Relaxed structures from a DFT study of S on Si's site next to interstitial F in Si (Fd-3m)

They can include metastable forms and reference structures, such as a clean host or a free molecule. Learned potentials proposed many of the starting structures, and made any amorphous part.

A periodic cell (FSSi255, charge +1), relaxed in HSE06:
257
Lattice="-10.8781 10.8781 10.8781 10.8781 -10.8781 10.8781 10.8781 10.8781 -10.8781" pbc="T T T"
Si 10.878 10.873 -10.871
Si 9.515 9.515 -9.514
Si 8.159 10.876 -8.154
Si 6.8 9.519 -6.794
Si 12.232 9.515 -6.799
Si 5.437 5.444 -5.436
Si 8.161 8.161 -5.435
Si 13.592 8.156 -5.442
Si 5.447 10.881 -5.431
Si 10.878 10.876 -5.437
Si 6.803 6.802 -4.079
Si 12.235 6.796 -4.082
Si 4.082 9.523 -4.077
Si 9.523 9.52 -4.073
Si 6.81 12.239 -4.066
Si 4.089 4.144 -4.015
Si 13.592 5.394 -2.764
Si 5.437 2.723 -2.715
Si 8.158 5.439 -2.72
Si 2.712 5.479 -2.68
Si 5.44 8.161 -2.719
Si 10.881 8.16 -2.714
Si 2.721 10.882 -2.72
Si 8.176 10.88 -2.699
Si 5.436 13.602 -2.723
Si 4.082 1.363 -1.354
Si 6.803 4.079 -1.357
Si 12.235 4.077 -1.363
Si 17.69 4.053 -1.374
Si 14.996 6.715 -1.443
Si 9.519 6.8 -1.359
Si 1.363 9.524 -1.359
Si 6.799 9.522 -1.358
Si 4.078 12.243 -1.362
Si 6.796 14.957 -1.365
Si 4.075 17.678 -1.361
Si 1.356 20.393 -1.354
Si 20.392 1.353 -1.346
Si 1.366 4.084 -1.346
Si 4.084 6.823 -1.336
Si 13.636 8.048 -0.11
Si 5.44 0.002 0.003
Si 16.303 0.001 0.013
Si 2.724 2.719 0.007
Si 8.161 2.724 0.002
Si 13.592 2.716 -0.003
Si 19.04 2.71 0.008
Si 0.009 5.435 0.008
Si 5.44 5.44 0.003
Si 10.881 5.445 0.001
Si 16.336 5.402 -0.019
Si 2.718 8.172 0.013
Si 8.154 8.156 -0.003
Si 0.003 10.883 -0.003
Si 5.435 10.88 -0.002
Si 2.717 13.606 -0.009
Si 5.436 16.318 -0.002
Si 2.717 19.035 0.003
Si 12.27 6.799 1.346
Si 4.072 -1.353 1.359
Si 9.515 -1.355 1.356
Si 14.951 -1.36 1.366
Si 1.368 1.351 1.361
Si 6.8 1.365 1.36
Si 12.232 1.36 1.356
Si 17.675 1.356 1.366
Si -1.332 4.051 1.36
Si 4.082 4.082 1.364
Si 9.523 4.086 1.361
Si 14.963 4.068 1.353
Si 1.363 6.8 1.366
Si 6.799 6.8 1.363
Si -1.35 9.512 1.353
Si 4.079 9.525 1.366
Si 9.497 9.524 1.365
Si 1.359 12.243 1.356
Si 6.792 12.241 1.356
Si 4.074 14.96 1.356
Si 1.354 17.675 1.36
Si 5.425 -2.706 2.72
Si 10.878 -2.712 2.714
Si 16.318 -2.716 2.721
Si 2.72 -0.001 2.723
Si 8.159 0.004 2.717
Si 13.598 0.004 2.718
Si 0.016 2.703 2.725
Si 5.447 2.728 2.722
Si 10.878 2.722 2.717
Si 16.319 2.716 2.724
Si -2.675 5.394 2.724
Si 2.721 5.438 2.724
Si 13.604 5.429 2.712
Si 8.176 5.46 2.721
Si 0.003 8.156 2.724
Si 5.435 8.157 2.721
Si 10.911 8.197 2.687
Si -2.71 10.871 2.712
Si 2.715 10.877 2.718
Si 8.143 10.886 2.728
Si -0.003 13.597 2.717
Si 5.431 13.597 2.714
Si 2.715 16.316 2.717
Si -0.009 19.028 2.722
Si 9.514 -4.065 4.072
Si 14.96 -4.073 4.082
Si 6.797 -1.354 4.075
Si 12.245 -1.358 4.071
Si -1.359 1.358 4.082
Si 4.082 1.365 4.079
Si 9.519 1.363 4.077
Si 14.96 1.36 4.084
Si -4.077 4.077 4.082
Si 1.361 4.078 4.082
Si 6.81 4.093 4.08
Si 12.24 4.078 4.076
Si -1.358 6.796 4.082
Si 4.078 6.797 4.084
Si 9.548 6.83 4.08
Si 1.359 9.515 4.084
Si 6.792 9.515 4.082
Si -1.36 12.235 4.076
Si 4.077 12.23 4.071
Si 9.482 12.254 4.095
Si 1.356 14.956 4.077
Si 6.784 14.962 4.072
Si -1.374 17.665 4.08
Si 4.073 17.678 4.075
Si 12.128 9.568 4.188
Si 8.162 -2.711 5.429
Si 13.602 -2.712 5.438
Si 5.441 0.005 5.436
Si 10.894 0.006 5.422
Si -2.717 2.718 5.445
Si 2.721 2.719 5.441
Si 8.161 2.726 5.437
Si 13.599 2.722 5.439
Si 0.001 5.436 5.445
Si 5.436 5.436 5.443
Si 10.885 5.446 5.431
Si -2.726 8.16 5.436
Si 2.717 8.15 5.447
Si 8.153 8.16 5.442
Si -0.003 10.876 5.438
Si 5.431 10.873 5.438
Si -2.727 13.59 5.431
Si 2.713 13.581 5.422
Si -0.007 16.314 5.437
Si 5.43 16.313 5.429
Si 10.865 -5.413 5.451
Si 10.775 10.904 5.541
Si 8.132 13.61 5.451
Si 9.517 -6.798 6.8
Si 6.812 -4.093 6.773
Si 12.244 -4.065 6.803
Si 4.085 -1.366 6.788
Si 9.546 -1.359 6.771
Si 1.362 1.357 6.798
Si 6.801 1.362 6.796
Si 12.239 1.363 6.797
Si -1.357 4.076 6.806
Si 4.077 4.074 6.805
Si 9.521 4.086 6.795
Si 14.955 4.086 6.794
Si -4.081 6.8 6.797
Si 1.358 6.787 6.812
Si 6.796 6.794 6.799
Si 12.236 6.83 6.768
Si -6.805 9.524 6.819
Si -1.367 9.52 6.793
Si 4.074 9.515 6.801
Si -4.111 12.239 6.768
Si 1.356 12.236 6.797
Si 6.784 12.231 6.803
Si 4.078 14.929 6.77
Si -1.367 14.954 6.795
Si 9.453 9.508 6.863
Si 5.458 -2.739 8.122
Si 2.726 -0.007 8.148
Si 8.202 0.005 8.114
Si 13.596 5.46 8.14
Si -2.741 10.88 8.14
Si 10.865 -8.146 8.184
Si 8.161 -5.442 8.155
Si 10.887 -2.711 8.154
Si 0.007 2.712 8.165
Si 5.437 2.716 8.164
Si 10.879 2.726 8.155
Si -2.72 5.439 8.158
Si 2.717 5.421 8.179
Si 8.158 5.439 8.158
Si -5.437 8.156 8.163
Si -0.005 8.161 8.155
Si 5.436 8.157 8.159
Si 10.874 8.16 8.163
Si -8.167 10.886 8.174
Si 2.715 10.876 8.158
Si 8.118 10.885 8.198
Si -0.007 13.596 8.155
Si 5.43 13.588 8.154
Si 6.881 -1.399 9.435
Si 9.544 -4.093 9.504
Si 1.391 -1.373 9.518
Si 4.092 1.328 9.518
Si -1.33 1.361 9.549
Si 9.52 1.362 9.515
Si 1.358 4.049 9.549
Si 6.797 4.078 9.519
Si 12.236 4.093 9.506
Si -1.36 6.802 9.513
Si 4.075 6.798 9.52
Si 9.518 6.794 9.521
Si -4.081 9.522 9.517
Si 1.354 9.519 9.516
Si 6.774 9.513 9.542
Si -1.374 12.239 9.506
Si 4.073 12.234 9.519
Si 5.548 -0.039 10.769
Si 8.194 -2.739 10.859
Si 0.033 -0.033 10.916
Si -2.725 2.723 10.88
Si 2.752 2.686 10.916
Si 8.152 2.716 10.879
Si -0.004 5.444 10.88
Si 5.441 5.444 10.875
Si 10.873 5.436 10.88
Si -2.721 8.161 10.876
Si 2.717 8.162 10.876
Si 8.158 8.157 10.881
Si -0.009 10.881 10.869
Si 4.346 -1.628 11.971
Si 6.882 -4.163 12.198
Si 6.798 1.328 12.224
Si -1.425 4.144 12.227
Si 4.074 4.1 12.243
Si 9.511 4.074 12.239
Si -4.104 6.823 12.232
Si 1.356 6.805 12.234
Si 6.797 6.798 12.241
Si 1.25 1.469 12.287
F 3.414 -0.7 12.905
Si 5.549 -2.83 13.558
Si 5.4 2.686 13.565
Si -0.103 2.822 13.623
Si 8.137 5.421 13.599
Si -2.76 5.479 13.604
Si 2.711 5.455 13.606
S 1.991 0.729 14.325
Si 4.093 -4.079 14.925
Si 6.798 -1.374 14.925
Si 6.767 4.049 14.958
Si 1.343 4.115 14.973
Si 4.029 1.469 15.066
Si 5.437 -5.433 16.314
Si 2.752 -2.681 16.283
Si 5.4 -0.033 16.283
Si 2.693 2.822 16.419
Si 1.343 1.376 17.712

A periodic cell (FSSi255, charge +1), relaxed in DD-r2SCAN (8.5% exact exchange):
257
Lattice="-10.8755 10.8755 10.8755 10.8755 -10.8755 10.8755 10.8755 10.8755 -10.8755" pbc="T T T"
Si 10.876 10.87 -10.869
Si 9.514 9.513 -9.512
Si 8.157 10.873 -8.153
Si 6.799 9.517 -6.792
Si 12.23 9.513 -6.797
Si 5.436 5.444 -5.434
Si 8.159 8.159 -5.433
Si 13.589 8.154 -5.441
Si 5.446 10.878 -5.429
Si 6.802 6.801 -4.078
Si 12.232 6.794 -4.081
Si 4.081 9.521 -4.076
Si 9.521 9.517 -4.072
Si 6.808 12.236 -4.065
Si 4.089 4.143 -4.014
Si 13.589 5.392 -2.764
Si 5.436 2.722 -2.715
Si 8.157 5.438 -2.719
Si 2.712 5.478 -2.68
Si 5.439 8.16 -2.718
Si 10.879 8.157 -2.713
Si 2.72 10.88 -2.72
Si 8.174 10.877 -2.698
Si 5.435 13.599 -2.722
Si 4.081 1.363 -1.354
Si 6.802 4.078 -1.357
Si 12.232 4.075 -1.362
Si 17.687 4.051 -1.374
Si 14.993 6.712 -1.443
Si 9.518 6.798 -1.358
Si 1.363 9.522 -1.358
Si 6.798 9.519 -1.357
Si 4.077 12.24 -1.362
Si 6.794 14.954 -1.365
Si 1.356 20.388 -1.354
Si 20.387 1.353 -1.346
Si 1.366 4.083 -1.345
Si 4.083 6.821 -1.336
Si 13.634 8.046 -0.112
Si 5.439 0.002 0.003
Si 16.299 0.001 0.013
Si 2.724 2.719 0.007
Si 8.159 2.723 0.002
Si 13.589 2.715 -0.003
Si 19.036 2.708 0.008
Si 0.009 5.434 0.009
Si 5.439 5.438 0.002
Si 10.879 5.444 0.001
Si 16.333 5.399 -0.02
Si 2.717 8.17 0.013
Si 8.152 8.154 -0.002
Si 0.003 10.88 -0.003
Si 5.434 10.878 -0.002
Si 2.716 13.603 -0.009
Si 5.434 16.314 -0.002
Si 2.717 19.03 0.003
Si 12.268 6.798 1.345
Si 4.072 -1.354 1.359
Si 9.513 -1.354 1.356
Si 14.947 -1.359 1.366
Si 1.369 1.35 1.361
Si 6.799 1.365 1.36
Si 12.229 1.359 1.356
Si 17.671 1.355 1.365
Si -1.329 4.047 1.36
Si 4.082 4.081 1.364
Si 9.521 4.084 1.361
Si 14.96 4.067 1.352
Si 1.363 6.799 1.366
Si 6.798 6.799 1.362
Si -1.349 9.509 1.353
Si 4.078 9.522 1.365
Si 9.496 9.522 1.365
Si 1.359 12.24 1.355
Si 6.79 12.238 1.356
Si 4.073 14.956 1.356
Si 1.354 17.671 1.36
Si 5.424 -2.705 2.72
Si 10.875 -2.711 2.714
Si 16.315 -2.715 2.721
Si 2.721 -0.002 2.723
Si 8.157 0.005 2.717
Si 13.594 0.004 2.718
Si 0.018 2.7 2.725
Si 5.446 2.727 2.721
Si 10.875 2.721 2.717
Si 16.316 2.715 2.723
Si -2.671 5.388 2.724
Si 2.721 5.437 2.723
Si 13.602 5.428 2.711
Si 8.174 5.459 2.72
Si 0.003 8.154 2.723
Si 5.434 8.155 2.72
Si 10.911 8.197 2.687
Si -2.709 10.868 2.712
Si 2.714 10.875 2.717
Si 8.141 10.884 2.727
Si -0.003 13.594 2.717
Si 5.43 13.595 2.714
Si 2.714 16.313 2.717
Si -0.008 19.024 2.721
Si 9.511 -4.063 4.072
Si 14.957 -4.071 4.081
Si 6.795 -1.353 4.074
Si 12.241 -1.357 4.071
Si -1.358 1.357 4.081
Si 4.082 1.365 4.078
Si 9.516 1.363 4.077
Si 14.957 1.359 4.083
Si -4.075 4.075 4.081
Si 1.362 4.077 4.081
Si 6.808 4.092 4.08
Si 12.238 4.078 4.074
Si -1.356 6.794 4.081
Si 4.077 6.795 4.083
Si 9.546 6.829 4.079
Si 1.359 9.513 4.083
Si 6.791 9.513 4.081
Si -1.359 12.232 4.075
Si 4.076 12.227 4.07
Si 9.479 12.253 4.094
Si 1.356 14.953 4.076
Si 6.782 14.959 4.072
Si -1.373 17.662 4.08
Si 4.072 17.674 4.074
Si 12.127 9.569 4.185
Si 8.159 -2.71 5.428
Si 13.599 -2.711 5.437
Si 0 -0.002 5.44
Si 5.44 0.005 5.435
Si 10.889 0.006 5.424
Si -2.716 2.716 5.444
Si 2.721 2.719 5.44
Si 8.159 2.725 5.437
Si 13.596 2.721 5.437
Si 0.002 5.434 5.444
Si 5.435 5.435 5.442
Si 10.883 5.445 5.43
Si 2.716 8.148 5.446
Si -2.725 8.157 5.434
Si 8.152 8.158 5.44
Si -0.003 10.874 5.437
Si 5.43 10.87 5.437
Si -2.726 13.587 5.43
Si 2.713 13.578 5.421
Si 8.13 13.608 5.45
Si -0.007 16.31 5.436
Si 5.428 16.31 5.428
Si 10.862 -5.411 5.45
Si 10.772 10.902 5.54
Si 9.514 -6.795 6.798
Si 6.81 -4.091 6.772
Si 12.241 -4.064 6.801
Si 4.084 -1.366 6.787
Si 9.54 -1.358 6.773
Si 1.362 1.356 6.796
Si 6.799 1.362 6.796
Si 12.236 1.363 6.796
Si -1.357 4.075 6.804
Si 4.077 4.073 6.804
Si 9.519 4.086 6.794
Si 14.952 4.084 6.792
Si -4.08 6.798 6.795
Si 1.358 6.786 6.81
Si 6.794 6.793 6.797
Si 12.235 6.829 6.765
Si -6.803 9.522 6.815
Si -1.366 9.517 6.791
Si 4.073 9.513 6.799
Si -4.11 12.236 6.766
Si 1.356 12.233 6.796
Si 6.783 12.228 6.801
Si 4.077 14.925 6.769
Si -1.367 14.951 6.794
Si 9.452 9.506 6.861
Si 5.456 -2.738 8.121
Si 2.725 -0.007 8.146
Si 8.195 0.004 8.118
Si 13.593 5.459 8.138
Si -2.74 10.877 8.138
Si 10.862 -8.143 8.183
Si 8.159 -5.44 8.154
Si 10.885 -2.71 8.153
Si 0.007 2.712 8.163
Si 5.436 2.715 8.164
Si 10.876 2.725 8.154
Si -2.719 5.438 8.156
Si 2.717 5.421 8.177
Si 8.156 5.438 8.156
Si -5.436 8.154 8.16
Si -0.005 8.159 8.153
Si 5.435 8.155 8.157
Si 10.873 8.158 8.16
Si -8.165 10.884 8.171
Si 2.714 10.874 8.156
Si 8.117 10.882 8.195
Si -0.007 13.592 8.153
Si 5.429 13.584 8.152
Si 6.871 -1.397 9.442
Si 9.542 -4.092 9.502
Si 1.392 -1.373 9.516
Si 4.089 1.328 9.517
Si -1.33 1.361 9.546
Si 9.517 1.362 9.514
Si 1.357 4.051 9.546
Si 6.796 4.077 9.517
Si 12.233 4.092 9.504
Si -6.801 6.799 9.514
Si -1.36 6.801 9.511
Si 4.075 6.797 9.518
Si 9.516 6.793 9.518
Si -4.081 9.52 9.514
Si 1.354 9.517 9.514
Si 6.773 9.511 9.54
Si -1.374 12.236 9.504
Si 4.072 12.23 9.517
Si 5.534 -0.037 10.779
Si 8.193 -2.738 10.857
Si 0.034 -0.032 10.913
Si -2.724 2.722 10.877
Si 2.749 2.688 10.913
Si 8.149 2.715 10.877
Si -0.005 5.444 10.877
Si 5.44 5.442 10.873
Si 10.87 5.435 10.878
Si -2.72 8.16 10.873
Si 2.716 8.16 10.874
Si 8.156 8.155 10.878
Si -0.009 10.878 10.867
Si 4.343 -1.638 11.977
Si 6.887 -4.169 12.194
Si 6.795 1.328 12.224
Si -1.425 4.144 12.224
Si 4.072 4.099 12.24
Si 9.509 4.073 12.236
Si -4.103 6.821 12.229
Si 1.356 6.804 12.232
Si 6.795 6.797 12.238
Si 1.249 1.471 12.28
F 3.405 -0.76 12.949
Si 5.557 -2.838 13.553
Si 5.399 2.687 13.563
Si -0.104 2.823 13.618
Si 8.136 5.421 13.596
Si -2.759 5.478 13.601
Si 2.71 5.454 13.602
S 1.997 0.729 14.311
Si 4.093 -4.078 14.919
Si 6.797 -1.375 14.919
Si 1.342 4.116 14.97
Si 6.767 4.05 14.956
Si 4.03 1.47 15.062
Si 5.436 -5.432 16.309
Si 2.751 -2.679 16.275
Si 5.399 -0.033 16.276
Si 2.694 2.823 16.416
Si 1.343 1.377 17.709

A periodic cell (FSSi255, charge +1), relaxed in r2SCAN:
257
Lattice="-10.8885 10.8885 10.8885 10.8885 -10.8885 10.8885 10.8885 10.8885 -10.8885" pbc="T T T"
Si 10.888 10.883 -10.881
Si 9.525 9.524 -9.523
Si 8.167 10.886 -8.162
Si 6.807 9.528 -6.8
Si 12.244 9.524 -6.805
Si 5.443 5.449 -5.441
Si 8.169 8.169 -5.44
Si 13.606 8.164 -5.447
Si 5.452 10.891 -5.436
Si 10.888 10.886 -5.442
Si 6.81 6.808 -4.083
Si 12.247 6.802 -4.086
Si 4.086 9.532 -4.081
Si 9.532 9.528 -4.077
Si 6.816 12.251 -4.07
Si 4.094 4.148 -4.018
Si 13.606 5.4 -2.766
Si 5.443 2.725 -2.717
Si 8.166 5.444 -2.722
Si 2.715 5.484 -2.683
Si 5.446 8.169 -2.721
Si 10.892 8.167 -2.716
Si 2.724 10.893 -2.723
Si 8.184 10.889 -2.702
Si 5.441 13.615 -2.725
Si 4.086 1.364 -1.355
Si 6.81 4.083 -1.358
Si 12.247 4.08 -1.364
Si 17.707 4.057 -1.375
Si 15.01 6.723 -1.443
Si 9.529 6.806 -1.36
Si 1.365 9.533 -1.36
Si 6.806 9.53 -1.359
Si 4.082 12.254 -1.363
Si 6.802 14.972 -1.366
Si 1.358 20.412 -1.355
Si 20.411 1.354 -1.347
Si 1.367 4.088 -1.347
Si 4.088 6.829 -1.337
Si 13.65 8.058 -0.108
Si 5.446 0.002 0.003
Si 16.319 0.001 0.013
Si 2.727 2.722 0.007
Si 8.169 2.726 0.002
Si 13.606 2.719 -0.003
Si 19.058 2.712 0.009
Si 0.01 5.44 0.009
Si 5.446 5.445 0.003
Si 16.351 5.408 -0.019
Si 10.892 5.451 0.001
Si 2.721 8.18 0.013
Si 8.162 8.164 -0.002
Si 0.003 10.893 -0.003
Si 5.441 10.89 -0.002
Si 2.719 13.619 -0.009
Si 8.161 13.614 0.001
Si 5.441 16.333 -0.002
Si 2.72 19.053 0.003
Si 12.282 6.806 1.348
Si 4.077 -1.355 1.361
Si 9.525 -1.357 1.358
Si 14.965 -1.362 1.367
Si 1.369 1.352 1.363
Si 6.807 1.366 1.362
Si 12.244 1.361 1.358
Si 17.692 1.357 1.367
Si -1.333 4.055 1.362
Si 4.086 4.085 1.366
Si 9.532 4.089 1.362
Si 14.978 4.072 1.354
Si 1.365 6.807 1.367
Si 6.806 6.807 1.364
Si -1.351 9.52 1.354
Si 4.083 9.533 1.367
Si 9.508 9.533 1.367
Si 1.361 12.254 1.358
Si 6.798 12.252 1.358
Si 4.078 14.974 1.358
Si 1.356 17.691 1.362
Si 5.43 -2.709 2.723
Si 10.888 -2.715 2.717
Si 16.334 -2.719 2.724
Si 2.723 -0.001 2.726
Si 8.167 0.004 2.72
Si 13.611 0.004 2.721
Si 0.016 2.705 2.728
Si 5.452 2.73 2.724
Si 10.888 2.724 2.72
Si 16.335 2.719 2.727
Si -2.678 5.399 2.727
Si 2.724 5.443 2.726
Si 13.618 5.434 2.715
Si 8.184 5.465 2.723
Si 0.003 8.164 2.727
Si 5.441 8.164 2.724
Si 10.922 8.204 2.691
Si -2.712 10.881 2.715
Si 2.718 10.887 2.721
Si 8.151 10.896 2.73
Si -0.003 13.61 2.72
Si 5.437 13.61 2.717
Si 2.717 16.332 2.72
Si -0.009 19.046 2.724
Si 9.522 -4.069 4.077
Si 14.975 -4.077 4.086
Si 6.803 -1.355 4.079
Si 12.257 -1.359 4.075
Si -1.36 1.359 4.086
Si 4.086 1.366 4.083
Si 9.528 1.364 4.081
Si 14.975 1.361 4.088
Si -4.081 4.08 4.086
Si 1.363 4.082 4.086
Si 6.816 4.097 4.085
Si 12.252 4.082 4.08
Si -1.359 6.802 4.086
Si 4.082 6.803 4.088
Si 9.556 6.835 4.085
Si 1.361 9.524 4.088
Si 6.798 9.524 4.086
Si -1.361 12.246 4.08
Si 4.081 12.241 4.075
Si 9.489 12.266 4.1
Si 1.357 14.97 4.081
Si 6.79 14.976 4.077
Si -1.375 17.682 4.085
Si 4.076 17.695 4.079
Si 12.139 9.574 4.193
Si 8.17 -2.713 5.434
Si 13.615 -2.715 5.444
Si 5.446 0.004 5.441
Si 10.904 0.005 5.428
Si 2.724 2.722 5.447
Si 8.169 2.728 5.442
Si 13.612 2.724 5.444
Si 5.441 5.441 5.449
Si 10.895 5.451 5.437
Si -2.729 8.167 5.441
Si 8.161 8.167 5.448
Si -0.003 10.886 5.444
Si 5.437 10.883 5.444
Si -2.729 13.603 5.437
Si 2.716 13.594 5.428
Si -0.007 16.329 5.443
Si 5.435 16.329 5.434
Si 10.875 -5.418 5.457
Si -2.719 2.72 5.451
Si 0.001 5.441 5.451
Si 2.719 8.158 5.453
Si 10.785 10.914 5.548
Si 8.139 13.623 5.457
Si 9.525 -6.804 6.807
Si 6.819 -4.097 6.779
Si 12.256 -4.069 6.81
Si 4.089 -1.368 6.795
Si 9.555 -1.361 6.778
Si 1.364 1.358 6.805
Si 6.808 1.363 6.803
Si 12.251 1.364 6.804
Si -1.358 4.08 6.812
Si 4.081 4.078 6.812
Si 9.53 4.09 6.802
Si 14.97 4.089 6.8
Si -4.085 6.806 6.803
Si 1.359 6.794 6.819
Si 6.802 6.8 6.805
Si 12.248 6.835 6.776
Si -6.811 9.533 6.824
Si -1.368 9.528 6.8
Si 4.078 9.524 6.808
Si 1.357 12.247 6.804
Si 6.79 12.243 6.81
Si -4.114 12.251 6.775
Si 4.082 14.944 6.778
Si -1.368 14.968 6.802
Si 9.462 9.516 6.87
Si 5.463 -2.741 8.13
Si 8.21 0.004 8.122
Si 13.609 5.465 8.149
Si -2.743 10.889 8.149
Si 10.875 -8.154 8.193
Si 8.169 -5.447 8.164
Si 10.898 -2.713 8.163
Si 2.729 -0.008 8.156
Si 0.007 2.715 8.173
Si 5.443 2.718 8.173
Si 10.89 2.728 8.163
Si -2.722 5.444 8.166
Si 2.721 5.426 8.187
Si 8.166 5.444 8.166
Si -5.442 8.164 8.17
Si -0.005 8.169 8.163
Si 5.441 8.164 8.167
Si 10.885 8.167 8.171
Si -8.175 10.896 8.181
Si 2.717 10.886 8.166
Si 8.126 10.895 8.206
Si -0.007 13.609 8.163
Si 5.435 13.6 8.163
Si 6.888 -1.401 9.445
Si 9.553 -4.097 9.514
Si 1.393 -1.374 9.528
Si 4.096 1.328 9.528
Si 9.53 1.363 9.525
Si 6.804 4.081 9.529
Si 12.248 4.097 9.516
Si -6.809 6.807 9.526
Si -1.362 6.808 9.523
Si 4.08 6.804 9.529
Si 9.527 6.8 9.53
Si -4.085 9.53 9.526
Si 1.356 9.528 9.525
Si 4.076 12.245 9.529
Si -1.375 12.251 9.516
Si -1.332 1.362 9.558
Si 1.359 4.053 9.558
Si 6.781 9.522 9.551
Si 5.553 -0.04 10.779
Si 8.203 -2.742 10.869
Si 0.034 -0.032 10.927
Si 2.753 2.687 10.927
Si 8.16 2.718 10.89
Si -0.004 5.449 10.89
Si 5.446 5.448 10.886
Si 10.883 5.441 10.891
Si -2.723 8.169 10.887
Si 2.72 8.169 10.887
Si 8.165 8.164 10.891
Si -0.009 10.891 10.88
Si 4.351 -1.629 11.983
Si 6.888 -4.167 12.21
Si 6.804 1.328 12.236
Si -1.427 4.148 12.238
Si -4.108 6.829 12.244
Si 1.358 6.812 12.246
Si 1.25 1.471 12.296
Si 4.077 4.102 12.255
Si 9.521 4.078 12.251
Si 6.803 6.804 12.253
F 3.423 -0.696 12.919
Si 5.554 -2.833 13.571
Si 5.405 2.687 13.579
Si -0.104 2.825 13.636
Si 8.145 5.426 13.612
Si -2.762 5.484 13.617
Si 2.713 5.459 13.619
S 1.994 0.727 14.337
Si 4.096 -4.083 14.939
Si 6.804 -1.375 14.939
Si 1.344 4.121 14.989
Si 6.775 4.053 14.973
Si 4.036 1.471 15.082
Si 5.443 -5.438 16.329
Si 2.753 -2.684 16.298
Si 5.406 -0.032 16.298
Si 2.696 2.825 16.436
Si 1.344 1.378 17.731
